Relaxed structures from a DFT study of a regular O atom near the interface of amorphous SiO2 on amorphous InGaZnO4

They can include metastable forms and reference structures, such as a clean host or a free molecule. Learned potentials proposed many of the starting structures, and made any amorphous part.

A reaction's end (Ga20HIn20O150Si35Zn20, charge +1), relaxed in r2SCAN:
246
Lattice="11 0 0 0 11 0 0 0 26.3236" pbc="T T T"
O 6.898 4.545 0.037
O 4.779 10.305 0.03
Si 9.315 10.063 0.09
O 7.623 9.966 0.169
O 9.774 0.546 0.343
O 6.744 1.892 0.437
O 1.549 7.489 0.514
Zn 8.874 2.144 0.602
O 4.652 3.755 0.584
Zn 0.449 5.794 0.594
Ga 6.293 0.156 0.744
O 2.18 2.525 0.732
O 2.135 10.454 0.815
In 5.415 5.804 0.949
O 9.545 6.055 0.968
O 6.661 7.47 1.15
O 10.001 9.058 1.191
In 8.644 7.58 1.924
Ga 0.918 8.723 1.916
Zn 3.003 3.896 1.993
In 1.916 1.017 2.204
O 9.062 3.23 2.177
O 1.064 4.748 2.201
O 6.057 10.778 2.501
O 4.31 5.412 2.692
Zn 4.62 9.381 2.726
O 2.707 8.462 2.841
Ga 10.698 3.62 2.872
O 10.946 7.479 3.091
O 0.74 10.258 3.137
O 6.009 2.853 3.174
O 0.46 2.024 3.329
O 3.518 10.937 3.343
O 3.149 2.548 3.45
Zn 7.867 2.494 3.466
O 8.161 8.552 3.695
Ga 5.565 4.519 3.801
Zn 3.664 6.998 3.756
O 7.027 5.638 3.92
Zn 0.802 5.918 3.914
Zn 7.41 10.295 3.879
In 5.042 1.216 4.018
O 8.559 0.838 4.235
Ga 2.245 9.853 4.162
O 5.137 8.221 4.268
O 10.365 4.536 4.509
In 10.645 0.621 4.66
In 9.962 8.184 4.806
O 2.418 6.145 4.945
Zn 6.834 7.407 4.888
Ga 2.562 2.222 5.178
O 6.167 10.897 5.291
O 1.754 0.572 5.401
In 8.407 4.946 5.391
O 4.774 4.598 5.463
O 7.29 3.163 5.589
O 2.657 9.02 5.715
O 10.582 9.851 5.77
O 4.263 1.903 5.926
O 8.6 6.964 5.877
Zn 5.03 9.321 5.971
O 0.199 7.01 6.116
O 10.11 1.874 6.311
O 1.873 3.568 6.285
Zn 10.877 3.665 6.335
Ga 3.161 4.99 6.292
In 7.925 1.247 6.361
Ga 1.903 7.535 6.52
Ga 5.644 3.518 6.744
O 6.215 7.944 6.938
O 9.456 4.777 7.304
In 2.003 10.5 7.256
O 3.028 6.399 7.452
Ga 10.006 6.633 7.517
O 8.171 10.512 7.481
O 6.143 1.839 7.625
Zn 10.041 9.84 7.641
O 4.253 10.155 7.575
Ga 4.515 0.977 7.662
O 6.599 4.919 7.673
O 4.012 3.916 7.913
Ga 7.521 8.831 7.875
O 2.759 1.27 8.226
O 1.585 8.628 8.188
Zn 10.37 1.671 8.336
O 9.22 8.134 8.299
Zn 5.659 6.608 8.351
O 0.325 0.007 8.462
O 8.498 2.225 8.466
Ga 2.404 3.045 8.457
Ga 7.976 4.034 8.601
O 0.569 3.255 8.757
O 0.361 6.166 8.796
Ga 6.837 1.468 9.415
In 2.289 6.961 9.404
O 4.36 7.628 9.492
O 6.839 9.083 9.588
O 5.05 0.713 9.701
Ga 10.783 4.676 9.668
In 4.761 9.614 9.719
Zn 4.851 4.122 9.836
O 6.633 3.301 9.938
O 8.948 4.897 9.944
Zn 0.934 9.646 9.961
O 3.143 3.053 10.259
O 6.276 6.093 10.433
O 3.477 5.574 10.606
O 2.847 10.124 10.733
O 10.323 10.32 10.843
O 7.688 0.704 10.873
In 8.373 9.625 10.857
In 3.163 1.132 10.953
O 1.392 8.008 11.095
Ga 7.926 5.855 11.214
O 0.548 4.975 11.333
Ga 4.78 6.75 11.308
O 9.784 2.532 11.412
Zn 2.376 4.27 11.551
O 8.971 7.305 11.655
Ga 10.58 0.9 11.786
In 7.752 2.696 11.79
O 1.281 1.597 11.95
O 4.757 8.509 12.04
In 0.136 6.909 12.336
O 5.735 2.517 12.384
Zn 10.594 3.833 12.615
O 7.62 4.668 12.6
In 2.684 8.951 12.693
O 7.556 9.486 12.779
O 3.616 1.116 13.05
O 4.578 5.742 13.105
O 9.928 0.073 13.38
O 2.187 6.886 13.418
O 2.463 4.182 13.495
Zn 8.512 7.931 13.519
Ga 5.756 9.22 13.501
Zn 7.912 0.237 13.603
Si 5.11 1.549 13.559
O 10.252 5.501 13.647
O 5.934 0.145 13.714
O 10.407 8.405 13.677
O 1.373 10.187 13.76
In 5.966 4.224 13.885
Si 3.119 5.644 13.892
In 1.891 1.991 13.973
O 8.216 2.116 13.987
Si 10.831 9.904 14.118
O 10.865 2.69 14.157
O 6.656 7.793 14.408
O 4.065 9.237 14.484
O 5.071 2.556 14.803
Si 9.457 2.547 14.962
Si 9.759 5.447 15.179
O 8.656 6.643 15.409
O 9.078 4.027 15.53
O 6.321 5.324 15.541
O 3.425 5.682 15.518
Si 7.012 6.736 15.592
O 10.356 10.036 15.68
O 2.115 2.001 15.963
Si 4.018 9.671 16.047
O 0.033 5.673 16.143
O 9.69 1.548 16.21
O 5.357 10.515 16.349
O 2.722 10.485 16.529
O 7.879 10.742 16.471
Si 9.484 0.002 16.629
Si 3.52 5.053 16.977
O 6.662 7.399 17.042
O 4.157 8.35 16.999
Si 2.441 0.983 17.137
O 4.419 3.771 17.134
Si 6.511 0.17 17.242
O 6.295 1.771 17.37
Si 0.533 5.5 17.65
O 2.075 4.941 17.665
Si 5.293 7.607 17.833
Si 4.956 2.486 17.947
O 3.763 1.41 18.002
O 4.455 6.122 18.077
O 1.246 0.924 18.223
O 9.907 10.737 18.157
O 0.554 6.981 18.304
O 10.553 4.529 18.494
O 6.479 10.572 18.753
Si 10.889 0.677 19.039
H 4.615 5.767 18.997
O 10.045 2.039 19.285
O 5.702 8.134 19.296
O 5.345 3.046 19.43
O 2.597 8.142 19.581
Si 1.182 7.353 19.732
Si 10.29 3.55 19.761
Si 5.852 9.662 19.916
O 4.318 10.016 20.312
O 0.223 10.967 20.442
O 3.068 3.786 20.494
O 1.502 5.974 20.504
O 0.182 8.311 20.559
O 0.595 3.513 20.693
Si 4.658 3.761 20.689
O 9.067 4.082 20.702
O 5.032 5.381 20.688
Si 3.309 8.877 20.852
Si 1.762 4.506 21.108
Si 0.573 9.687 21.345
O 6.703 9.774 21.264
O 4.061 7.709 21.705
O 2.156 9.605 21.708
Si 4.957 6.401 21.994
O 5.049 3.054 22.063
Si 8.837 3.929 22.303
O 6.476 6.824 22.278
O 7.595 2.947 22.58
O 1.882 4.702 22.697
O 10.784 9.774 22.726
O 8.832 8.006 22.824
Si 6.726 10.336 22.808
O 6.041 0.804 22.91
O 10.191 3.423 23.011
O 8.526 5.372 23.032
Si 6.15 2.401 23.052
O 8.303 10.573 23.134
O 4.335 5.546 23.235
Si 7.795 6.833 23.19
Si 9.392 9.421 23.423
O 6.06 9.282 23.807
Si 2.905 5.061 23.886
O 5.803 2.883 24.555
Si 10.589 3.447 24.591
O 2.383 6.366 24.7
O 0.761 2.362 24.83
O 2.991 3.707 24.781
O 7.474 6.873 24.786
O 9.663 9.329 25.003
O 3.014 0.936 25.123
O 2.845 9.093 25.078
O 10.921 4.942 25.172
O 9.15 3.18 25.331
Si 2.269 2.38 25.439
In 8.697 5.275 25.625
Si 2.755 7.583 25.713
In 6.169 8.453 25.656
Si 3.172 10.486 25.894
Si 5.967 3.211 26.135
O 4.304 7.276 26.201

A reaction's end (Ga20HIn20O150Si35Zn20, charge +1), relaxed in r2SCAN:
246
Lattice="11 0 0 0 11 0 0 0 26.3236" pbc="T T T"
O 4.765 10.319 0.045
Si 9.312 10.097 0.114
O 7.622 9.988 0.188
O 9.768 0.569 0.435
O 6.732 1.911 0.42
O 1.544 7.504 0.517
Zn 8.852 2.169 0.619
O 4.643 3.764 0.576
Zn 0.451 5.806 0.599
Ga 6.283 0.178 0.743
O 2.164 2.541 0.73
O 2.119 10.469 0.811
In 5.399 5.815 0.935
O 9.547 6.045 1.002
O 6.646 7.48 1.161
O 9.997 9.051 1.176
In 8.636 7.585 1.924
Ga 0.912 8.733 1.916
Zn 2.995 3.905 1.992
In 1.902 1.03 2.2
O 9.046 3.256 2.192
O 1.062 4.758 2.205
O 6.054 10.795 2.501
O 4.307 5.421 2.687
Zn 4.616 9.392 2.715
O 2.706 8.473 2.836
Ga 10.69 3.635 2.875
O 10.948 7.493 3.095
O 0.733 10.266 3.138
O 6.006 2.861 3.171
O 0.452 2.037 3.331
O 3.512 10.947 3.334
O 3.144 2.555 3.446
Zn 7.863 2.504 3.484
Zn 3.661 7.008 3.749
O 8.159 8.557 3.697
Ga 5.561 4.528 3.795
O 7.024 5.645 3.926
Zn 0.798 5.928 3.917
Zn 7.406 10.301 3.873
In 5.04 1.222 4.011
O 8.557 0.84 4.237
Ga 2.244 9.862 4.156
O 5.135 8.23 4.259
O 10.363 4.547 4.514
In 10.643 0.626 4.658
In 9.96 8.194 4.809
O 2.42 6.151 4.941
Zn 6.83 7.412 4.886
Ga 2.561 2.226 5.173
O 6.165 10.902 5.288
O 1.753 0.577 5.397
In 8.403 4.952 5.396
O 4.774 4.598 5.459
O 7.293 3.161 5.587
O 2.65 9.024 5.709
O 10.574 9.86 5.777
O 4.265 1.906 5.921
O 8.601 6.97 5.883
Zn 5.031 9.322 5.963
O 0.199 7.016 6.114
O 10.11 1.876 6.312
O 1.874 3.571 6.282
Zn 10.877 3.667 6.331
Ga 3.162 4.992 6.287
In 7.924 1.242 6.36
Ga 1.905 7.536 6.514
Ga 5.64 3.511 6.737
O 6.211 7.938 6.932
O 9.455 4.776 7.306
In 1.997 10.499 7.25
O 3.031 6.4 7.446
Ga 10.003 6.636 7.512
O 8.159 10.51 7.49
O 6.145 1.834 7.623
O 4.253 10.148 7.568
Ga 4.52 0.969 7.654
O 6.597 4.909 7.672
Zn 10.033 9.846 7.65
O 4.013 3.913 7.908
Ga 7.518 8.822 7.872
O 2.763 1.263 8.217
O 1.589 8.627 8.187
Zn 10.375 1.671 8.334
Zn 5.655 6.599 8.346
O 9.218 8.135 8.304
O 0.326 0.005 8.467
O 8.501 2.213 8.467
Ga 2.409 3.037 8.452
Ga 7.972 4.021 8.6
O 0.574 3.253 8.752
O 0.358 6.168 8.79
Ga 6.846 1.443 9.414
In 2.288 6.956 9.398
O 4.361 7.616 9.493
O 6.835 9.059 9.587
O 5.057 0.696 9.696
Ga 10.78 4.674 9.653
In 4.761 9.601 9.709
Zn 4.858 4.109 9.829
O 6.636 3.28 9.935
O 8.945 4.879 9.944
Zn 0.941 9.633 9.959
O 3.153 3.032 10.252
O 6.27 6.069 10.433
O 3.472 5.559 10.585
O 2.855 10.105 10.735
O 10.322 10.288 10.84
O 7.695 0.674 10.878
In 3.173 1.112 10.948
In 8.377 9.575 10.857
O 1.391 7.994 11.095
Ga 7.922 5.835 11.213
O 0.541 4.96 11.321
Ga 4.773 6.724 11.309
O 9.787 2.504 11.415
Zn 2.368 4.26 11.518
O 8.966 7.286 11.653
Ga 10.581 0.869 11.778
In 7.754 2.678 11.783
O 1.284 1.561 11.937
O 4.746 8.476 12.056
In 0.135 6.889 12.334
O 5.738 2.488 12.378
Zn 10.593 3.811 12.605
O 7.617 4.645 12.596
In 2.683 8.918 12.7
O 7.559 9.442 12.782
O 3.619 1.1 13.054
O 4.564 5.698 13.085
O 9.94 0.045 13.38
O 2.181 6.847 13.403
O 2.45 4.141 13.457
Zn 8.505 7.886 13.537
Ga 5.755 9.182 13.51
Zn 7.915 0.211 13.553
Si 5.122 1.518 13.556
O 10.247 5.472 13.632
O 5.938 0.109 13.694
O 10.403 8.377 13.684
O 1.381 10.147 13.784
In 1.909 2.015 13.94
In 5.957 4.205 13.877
Si 3.109 5.601 13.889
O 8.233 2.081 13.978
Si 10.833 9.874 14.122
O 10.886 2.669 14.16
O 6.634 7.759 14.422
O 4.066 9.213 14.513
O 5.104 2.516 14.805
Si 9.468 2.525 14.951
Si 9.752 5.428 15.167
O 8.642 6.618 15.38
O 9.085 4.001 15.518
O 6.329 5.277 15.541
O 3.405 5.598 15.49
Si 6.995 6.703 15.614
O 10.361 10.017 15.69
O 2.191 1.952 15.951
O 0.019 5.676 16.126
Si 4.047 9.63 16.078
O 9.705 1.531 16.207
O 5.309 10.61 16.332
O 7.874 10.739 16.464
O 2.725 10.421 16.601
Si 9.481 10.988 16.623
Si 3.549 5.098 17.016
Si 2.357 0.907 17.097
O 4.269 3.651 17.103
O 6.675 7.357 17.061
O 4.234 8.386 17.072
Si 6.509 0.156 17.232
O 6.287 1.765 17.404
O 2.06 4.961 17.649
Si 0.537 5.517 17.631
Si 5.276 7.442 17.869
Si 5.021 2.573 17.968
O 4.476 6.042 17.962
O 3.754 1.36 18.136
O 1.242 0.918 18.24
O 9.899 10.748 18.161
O 0.516 7.004 18.282
O 10.555 4.547 18.485
O 6.462 10.542 18.73
H 3.831 0.762 18.908
Si 10.854 0.701 19.053
O 10.04 2.075 19.271
O 5.718 8.061 19.313
O 5.36 3.08 19.452
O 2.571 8.117 19.565
Si 1.131 7.377 19.713
Si 10.315 3.584 19.76
Si 5.852 9.586 19.877
O 4.293 10.01 20.181
O 3.112 3.962 20.431
O 0.222 0.028 20.458
O 1.364 6.019 20.544
O 0.157 8.388 20.515
O 0.645 3.509 20.666
Si 4.693 3.875 20.701
O 9.098 4.117 20.704
O 5.221 5.397 20.841
Si 3.308 8.861 20.805
Si 1.768 4.563 21.088
Si 0.585 9.727 21.335
O 6.641 9.759 21.256
O 4.078 7.739 21.695
O 2.177 9.639 21.653
O 4.972 3.034 22.042
Si 5.004 6.454 22.055
Si 8.821 3.97 22.297
O 6.48 6.969 22.404
O 7.545 3.021 22.543
O 1.918 4.72 22.679
O 10.828 9.813 22.732
O 8.896 8.037 22.849
Si 6.732 10.362 22.784
O 6.056 0.833 22.856
Si 6.113 2.43 23.018
O 10.165 3.437 23.012
O 8.523 5.412 23.029
O 8.323 10.6 23.046
Si 7.842 6.887 23.234
O 4.345 5.615 23.299
Si 9.421 9.477 23.413
O 6.09 9.363 23.848
Si 2.907 5.092 23.892
O 5.776 2.882 24.533
Si 10.575 3.453 24.589
O 2.348 6.384 24.705
O 0.753 2.373 24.818
O 2.976 3.733 24.786
O 7.559 6.93 24.837
O 9.671 9.444 24.995
O 3.009 0.955 25.125
O 2.836 9.111 25.077
O 10.907 4.946 25.178
O 9.14 3.178 25.336
Si 2.26 2.399 25.436
In 8.704 5.278 25.649
Si 2.745 7.6 25.71
In 6.178 8.472 25.665
Si 3.162 10.504 25.896
Si 5.95 3.223 26.109
O 4.298 7.29 26.187
O 6.876 4.565 26.319

A reaction's end (Ga20HIn20O150Si35Zn20, charge +1), relaxed in HSE06:
246
Lattice="11 0 0 0 11 0 0 0 26.3236" pbc="T T T"
O 6.874 4.554 0.002
Si 9.312 10.069 0.092
O 7.622 9.963 0.17
O 9.757 0.547 0.365
O 6.715 1.893 0.385
O 4.641 3.761 0.544
O 1.556 7.493 0.507
Zn 8.853 2.148 0.571
Zn 0.437 5.809 0.602
Ga 6.274 0.155 0.716
O 2.168 2.513 0.718
O 2.168 10.471 0.806
In 5.385 5.799 0.925
O 9.533 6.055 1.001
O 6.656 7.443 1.105
O 9.991 9.05 1.179
In 8.619 7.601 1.891
Ga 0.924 8.707 1.931
Zn 2.98 3.882 1.993
In 1.906 1.009 2.196
O 9.048 3.22 2.157
O 1.041 4.734 2.195
O 6.036 10.777 2.471
O 4.309 5.402 2.676
O 2.705 8.462 2.846
Zn 4.603 9.388 2.751
Ga 10.679 3.604 2.861
O 10.958 7.479 3.093
O 0.743 10.255 3.111
O 5.984 2.836 3.187
O 0.428 1.999 3.298
O 3.114 2.53 3.44
Zn 7.848 2.489 3.444
O 3.503 10.937 3.359
O 8.152 8.552 3.661
Ga 5.541 4.505 3.805
Zn 3.649 6.989 3.76
O 7.004 5.608 3.926
Zn 0.785 5.9 3.917
Zn 7.4 10.304 3.854
In 5.024 1.204 4.019
O 8.541 0.847 4.232
Ga 2.223 9.857 4.166
O 5.128 8.209 4.273
O 10.341 4.515 4.496
In 10.623 0.624 4.648
In 9.941 8.166 4.782
O 2.405 6.136 4.946
Zn 6.828 7.393 4.863
Ga 2.544 2.204 5.174
O 6.152 10.891 5.266
O 1.722 0.561 5.394
In 8.4 4.939 5.377
O 4.746 4.579 5.464
O 7.276 3.171 5.602
O 2.62 9.016 5.715
O 10.543 9.844 5.712
O 8.583 6.951 5.831
O 4.241 1.882 5.905
Zn 5.044 9.316 5.979
O 0.179 7.017 6.108
O 10.087 1.863 6.305
O 1.85 3.56 6.252
Zn 10.858 3.654 6.334
Ga 3.133 4.975 6.296
In 7.911 1.258 6.354
Ga 1.883 7.529 6.522
Ga 5.632 3.525 6.747
O 6.221 7.952 6.96
O 9.434 4.787 7.29
In 1.984 10.49 7.251
O 8.166 10.52 7.446
O 2.984 6.38 7.454
Ga 10 6.628 7.509
Ga 4.487 0.98 7.642
O 6.112 1.841 7.616
Zn 10.03 9.832 7.588
O 4.24 10.158 7.568
O 6.566 4.906 7.701
O 3.971 3.889 7.906
Ga 7.518 8.857 7.882
O 2.73 1.26 8.178
O 1.582 8.627 8.187
Zn 10.344 1.658 8.335
O 9.206 8.132 8.257
Zn 5.689 6.632 8.39
O 0.301 10.984 8.446
O 8.465 2.226 8.459
Ga 2.379 3.015 8.473
Ga 7.955 4.029 8.604
O 0.548 3.254 8.745
O 0.349 6.167 8.79
Ga 6.79 1.488 9.41
In 2.282 6.969 9.401
O 4.346 7.643 9.507
O 6.833 9.136 9.586
O 5.013 0.719 9.695
Ga 10.774 4.68 9.659
In 4.735 9.627 9.697
Zn 4.812 4.097 9.815
O 8.939 4.875 9.937
O 6.602 3.303 9.952
Zn 0.909 9.643 9.976
O 3.111 3.015 10.265
O 6.296 6.143 10.434
O 3.489 5.563 10.577
O 2.852 10.126 10.758
O 7.642 0.732 10.861
In 8.336 9.698 10.871
O 10.293 10.347 10.851
In 3.169 1.12 11.023
O 1.378 7.997 11.09
Ga 7.931 5.839 11.215
O 0.53 4.965 11.326
Ga 4.78 6.74 11.31
O 9.77 2.498 11.451
Zn 2.365 4.286 11.53
O 8.988 7.263 11.67
Ga 10.591 0.889 11.846
In 7.74 2.679 11.802
O 1.291 1.571 12
O 4.74 8.479 12.076
In 0.122 6.9 12.337
O 5.742 2.53 12.447
Zn 10.562 3.833 12.619
O 7.612 4.643 12.585
In 2.688 8.91 12.706
O 7.557 9.478 12.782
O 3.627 1.161 13.105
O 4.578 5.709 13.085
O 9.943 0.035 13.419
O 2.194 6.862 13.377
O 2.471 4.175 13.472
Zn 8.508 7.906 13.512
Ga 5.757 9.194 13.52
Si 5.134 1.542 13.611
O 5.941 0.131 13.7
Zn 7.922 0.211 13.662
O 10.253 5.487 13.658
O 10.399 8.373 13.698
O 1.379 10.11 13.767
In 5.97 4.226 13.897
Si 3.125 5.634 13.887
In 1.907 2.07 13.991
O 8.237 2.092 14.012
Si 10.844 9.86 14.143
O 10.869 2.683 14.16
O 6.679 7.779 14.417
O 4.102 9.231 14.53
O 5.144 2.523 14.875
Si 9.475 2.534 14.977
Si 9.764 5.439 15.192
O 8.663 6.625 15.423
O 6.349 5.314 15.532
O 3.414 5.684 15.486
O 9.103 4.01 15.551
Si 7.023 6.733 15.62
O 10.374 10.008 15.708
O 2.103 2.003 15.973
O 0.037 5.687 16.142
Si 4.069 9.704 16.081
O 9.718 1.529 16.22
O 5.363 10.653 16.322
O 2.745 10.504 16.523
O 7.906 10.747 16.509
Si 9.517 10.988 16.649
Si 3.576 5.198 17.011
Si 2.437 0.981 17.127
O 4.398 3.818 17.097
O 6.68 7.397 17.053
O 4.263 8.488 17.109
Si 6.535 0.17 17.264
O 6.35 1.799 17.435
O 2.097 4.991 17.641
Si 0.569 5.527 17.637
Si 4.93 2.499 17.738
Si 5.296 7.523 17.875
O 3.777 1.44 17.98
O 4.459 6.151 17.979
O 1.285 0.916 18.247
O 9.943 10.737 18.178
O 0.542 7.007 18.298
O 10.605 4.534 18.487
O 6.47 10.581 18.765
Si 10.925 0.677 19.056
O 10.087 2.045 19.28
O 5.775 8.096 19.322
O 5.424 3.095 19.384
H 6.349 2.85 19.529
O 2.598 8.137 19.595
Si 10.356 3.555 19.742
Si 1.171 7.381 19.721
Si 5.884 9.611 19.915
O 4.357 9.968 20.333
O 3.135 3.904 20.375
O 1.434 6.001 20.513
O 0.264 10.996 20.467
O 0.189 8.355 20.55
O 0.664 3.506 20.676
Si 4.675 3.863 20.735
O 9.105 4.064 20.661
O 5.236 5.354 20.861
Si 3.334 8.841 20.86
Si 1.801 4.548 21.058
O 6.746 9.788 21.253
Si 0.617 9.705 21.355
O 4.052 7.662 21.727
O 2.195 9.597 21.713
O 5.025 2.94 21.977
Si 5.018 6.426 22.079
Si 8.843 3.957 22.259
O 6.494 6.949 22.383
O 7.56 3.006 22.492
O 1.996 4.701 22.639
O 10.847 9.8 22.745
O 8.907 8.028 22.825
Si 6.784 10.341 22.792
O 6.104 0.809 22.904
O 8.538 5.405 22.942
Si 6.156 2.4 23.021
O 10.175 3.434 22.993
O 8.36 10.591 23.098
Si 7.866 6.867 23.197
O 4.391 5.558 23.317
Si 9.447 9.448 23.419
O 6.124 9.319 23.821
Si 2.932 5.073 23.891
O 5.798 2.913 24.503
Si 10.566 3.465 24.574
O 2.37 6.372 24.684
O 0.736 2.384 24.822
O 2.964 3.714 24.777
O 7.581 6.886 24.796
O 9.682 9.369 25
O 2.987 0.944 25.093
O 2.832 9.099 25.065
O 10.885 4.954 25.166
O 9.126 3.195 25.305
Si 2.246 2.381 25.428
In 6.19 8.445 25.635
In 8.696 5.275 25.667
Si 2.75 7.592 25.696
Si 3.172 10.498 25.868
Si 5.951 3.219 26.093
O 4.301 7.278 26.171
O 4.781 10.32 26.294

A reaction's end (Ga20HIn20O150Si35Zn20, charge +1), relaxed in HSE06:
246
Lattice="11 0 0 0 11 0 0 0 26.3236" pbc="T T T"
O 6.89 4.554 0.037
Si 9.304 10.059 0.068
O 7.614 9.964 0.165
O 9.761 0.54 0.294
O 6.731 1.897 0.435
O 1.552 7.505 0.515
Zn 8.874 2.144 0.558
O 4.652 3.767 0.568
Zn 0.43 5.816 0.591
Ga 6.279 0.157 0.725
O 2.183 2.518 0.72
O 2.175 10.476 0.813
In 5.399 5.806 0.937
O 9.525 6.077 0.965
O 6.661 7.454 1.107
O 9.99 9.067 1.176
In 8.623 7.611 1.885
Ga 0.921 8.719 1.928
Zn 2.994 3.888 1.988
In 1.919 1.017 2.198
O 9.068 3.211 2.15
O 1.045 4.743 2.19
O 6.034 10.774 2.48
O 4.314 5.412 2.685
Zn 4.6 9.391 2.752
Ga 10.691 3.608 2.86
O 2.704 8.468 2.854
O 10.953 7.485 3.09
O 0.744 10.263 3.112
O 5.99 2.841 3.199
O 0.444 2.007 3.305
O 3.123 2.539 3.442
Zn 7.853 2.49 3.422
O 3.504 10.942 3.369
O 8.154 8.556 3.66
Ga 5.544 4.51 3.811
Zn 3.651 6.996 3.764
O 7.008 5.613 3.925
Zn 0.793 5.908 3.903
Zn 7.404 10.307 3.855
In 5.029 1.208 4.024
O 8.543 0.855 4.226
Ga 2.221 9.861 4.169
O 5.129 8.216 4.279
O 10.347 4.524 4.493
In 10.625 0.628 4.644
In 9.941 8.167 4.783
O 2.403 6.143 4.949
Zn 6.831 7.398 4.856
Ga 2.542 2.207 5.17
O 6.164 10.901 5.273
O 1.72 0.566 5.4
In 8.406 4.945 5.374
O 4.749 4.585 5.47
O 7.279 3.183 5.612
O 2.611 9.022 5.721
O 10.534 9.85 5.71
O 8.582 6.956 5.832
O 4.235 1.882 5.907
Zn 5.053 9.325 5.979
O 0.178 7.026 6.117
In 7.912 1.266 6.348
O 10.09 1.871 6.3
O 1.854 3.562 6.258
Zn 10.861 3.662 6.326
Ga 3.134 4.979 6.296
Ga 1.883 7.532 6.525
Ga 5.641 3.539 6.752
O 6.223 7.961 6.963
O 9.44 4.795 7.292
In 1.986 10.496 7.255
O 2.981 6.381 7.459
Ga 10.003 6.635 7.516
O 8.164 10.533 7.456
Ga 4.487 0.987 7.639
O 6.112 1.85 7.613
Zn 10.028 9.842 7.585
O 4.241 10.165 7.564
O 6.572 4.92 7.705
O 3.977 3.895 7.91
Ga 7.522 8.864 7.881
O 2.733 1.263 8.195
O 1.589 8.632 8.2
Zn 10.348 1.666 8.327
O 9.21 8.141 8.26
Zn 5.697 6.638 8.388
O 0.3 10.991 8.445
O 8.471 2.237 8.451
Ga 2.383 3.023 8.471
Ga 7.965 4.039 8.598
O 0.553 3.259 8.75
O 0.35 6.175 8.804
Ga 6.794 1.499 9.399
In 2.289 6.968 9.406
O 4.352 7.644 9.506
O 6.835 9.134 9.587
O 5.019 0.721 9.691
Ga 10.783 4.682 9.667
In 4.738 9.63 9.687
Zn 4.819 4.099 9.819
O 6.613 3.314 9.944
O 8.948 4.876 9.943
Zn 0.913 9.639 9.971
O 3.114 3.026 10.268
O 6.305 6.149 10.442
O 3.497 5.57 10.594
O 2.852 10.125 10.75
O 7.658 0.741 10.838
In 8.338 9.72 10.859
O 10.304 10.341 10.857
In 3.169 1.123 11.001
O 1.391 7.992 11.106
Ga 7.94 5.84 11.218
O 0.543 4.965 11.335
Ga 4.79 6.752 11.307
O 9.785 2.5 11.453
Zn 2.378 4.286 11.547
O 8.999 7.259 11.678
Ga 10.599 0.887 11.846
In 7.756 2.679 11.791
O 1.298 1.573 12.002
O 4.748 8.488 12.072
In 0.129 6.898 12.344
O 5.758 2.503 12.4
Zn 10.587 3.824 12.627
O 7.619 4.642 12.588
In 2.689 8.919 12.7
O 7.556 9.501 12.773
O 3.635 1.141 13.079
O 4.59 5.722 13.104
O 9.944 0.038 13.419
O 2.206 6.868 13.416
O 2.483 4.178 13.495
Zn 8.517 7.935 13.495
Ga 5.762 9.213 13.512
Si 5.135 1.55 13.579
O 5.943 0.141 13.74
Zn 7.925 0.218 13.696
O 10.27 5.484 13.666
O 10.408 8.377 13.701
O 1.383 10.121 13.774
In 5.985 4.225 13.886
Si 3.139 5.636 13.897
In 1.921 2.037 13.998
O 8.248 2.102 14.007
Si 10.846 9.866 14.148
O 10.887 2.682 14.171
O 6.701 7.806 14.424
O 4.089 9.233 14.504
O 5.109 2.566 14.81
Si 9.486 2.534 14.98
Si 9.78 5.434 15.197
O 8.68 6.621 15.435
O 6.337 5.336 15.525
O 3.442 5.671 15.52
O 9.11 4.011 15.552
Si 7.044 6.735 15.6
O 10.367 10.007 15.708
O 2.128 1.975 15.979
Si 4.045 9.663 16.063
O 9.725 1.528 16.219
O 0.056 5.668 16.153
O 5.379 10.512 16.371
O 2.75 10.471 16.549
O 7.896 10.756 16.482
Si 9.505 10.989 16.646
Si 3.538 5.059 16.984
O 4.19 8.341 17.007
O 4.422 3.767 17.143
O 6.691 7.387 17.05
Si 2.458 0.964 17.153
Si 6.527 0.174 17.26
O 6.299 1.772 17.391
O 2.097 4.966 17.674
Si 0.55 5.505 17.659
Si 5.325 7.599 17.837
O 3.773 1.407 18.015
Si 4.958 2.486 17.959
O 4.487 6.117 18.079
O 1.267 0.89 18.239
O 9.919 10.727 18.174
O 0.548 6.982 18.315
O 10.577 4.522 18.494
O 6.502 10.573 18.764
H 4.647 5.761 18.995
Si 10.906 0.665 19.05
O 10.076 2.034 19.279
O 5.729 8.135 19.295
O 5.336 3.05 19.439
O 2.592 8.145 19.58
Si 1.183 7.354 19.738
Si 10.304 3.544 19.755
Si 5.864 9.66 19.916
O 4.327 10.006 20.3
O 3.068 3.785 20.533
O 1.507 5.974 20.502
O 0.226 10.964 20.458
O 0.19 8.311 20.57
O 0.598 3.52 20.699
Si 4.657 3.76 20.702
O 9.068 4.062 20.68
O 5.033 5.377 20.688
Si 3.314 8.876 20.843
Si 1.758 4.513 21.121
O 6.706 9.783 21.264
Si 0.585 9.683 21.354
O 4.062 7.707 21.692
O 2.169 9.608 21.704
Si 4.951 6.4 21.987
O 5.065 3.05 22.065
Si 8.838 3.93 22.28
O 6.464 6.827 22.279
O 7.607 2.943 22.571
O 1.86 4.729 22.706
O 10.801 9.758 22.737
O 8.83 8.005 22.799
Si 6.744 10.341 22.803
O 6.061 0.805 22.921
O 10.191 3.438 22.998
O 8.523 5.378 22.977
Si 6.166 2.401 23.051
O 8.323 10.573 23.111
O 4.317 5.551 23.222
Si 7.799 6.829 23.164
Si 9.396 9.41 23.409
O 6.089 9.286 23.802
Si 2.893 5.074 23.885
O 5.821 2.891 24.549
Si 10.579 3.479 24.576
O 2.386 6.374 24.71
O 0.745 2.395 24.833
O 2.98 3.716 24.772
O 7.49 6.862 24.76
O 9.639 9.308 24.989
O 2.989 0.946 25.094
O 2.837 9.103 25.073
O 10.895 4.971 25.162
O 9.14 3.212 25.312
Si 2.256 2.388 25.428
In 8.685 5.289 25.632
In 6.174 8.448 25.634
Si 2.755 7.599 25.713
Si 3.176 10.504 25.872
Si 5.968 3.219 26.128
O 4.302 7.289 26.197
O 4.785 10.328 26.298
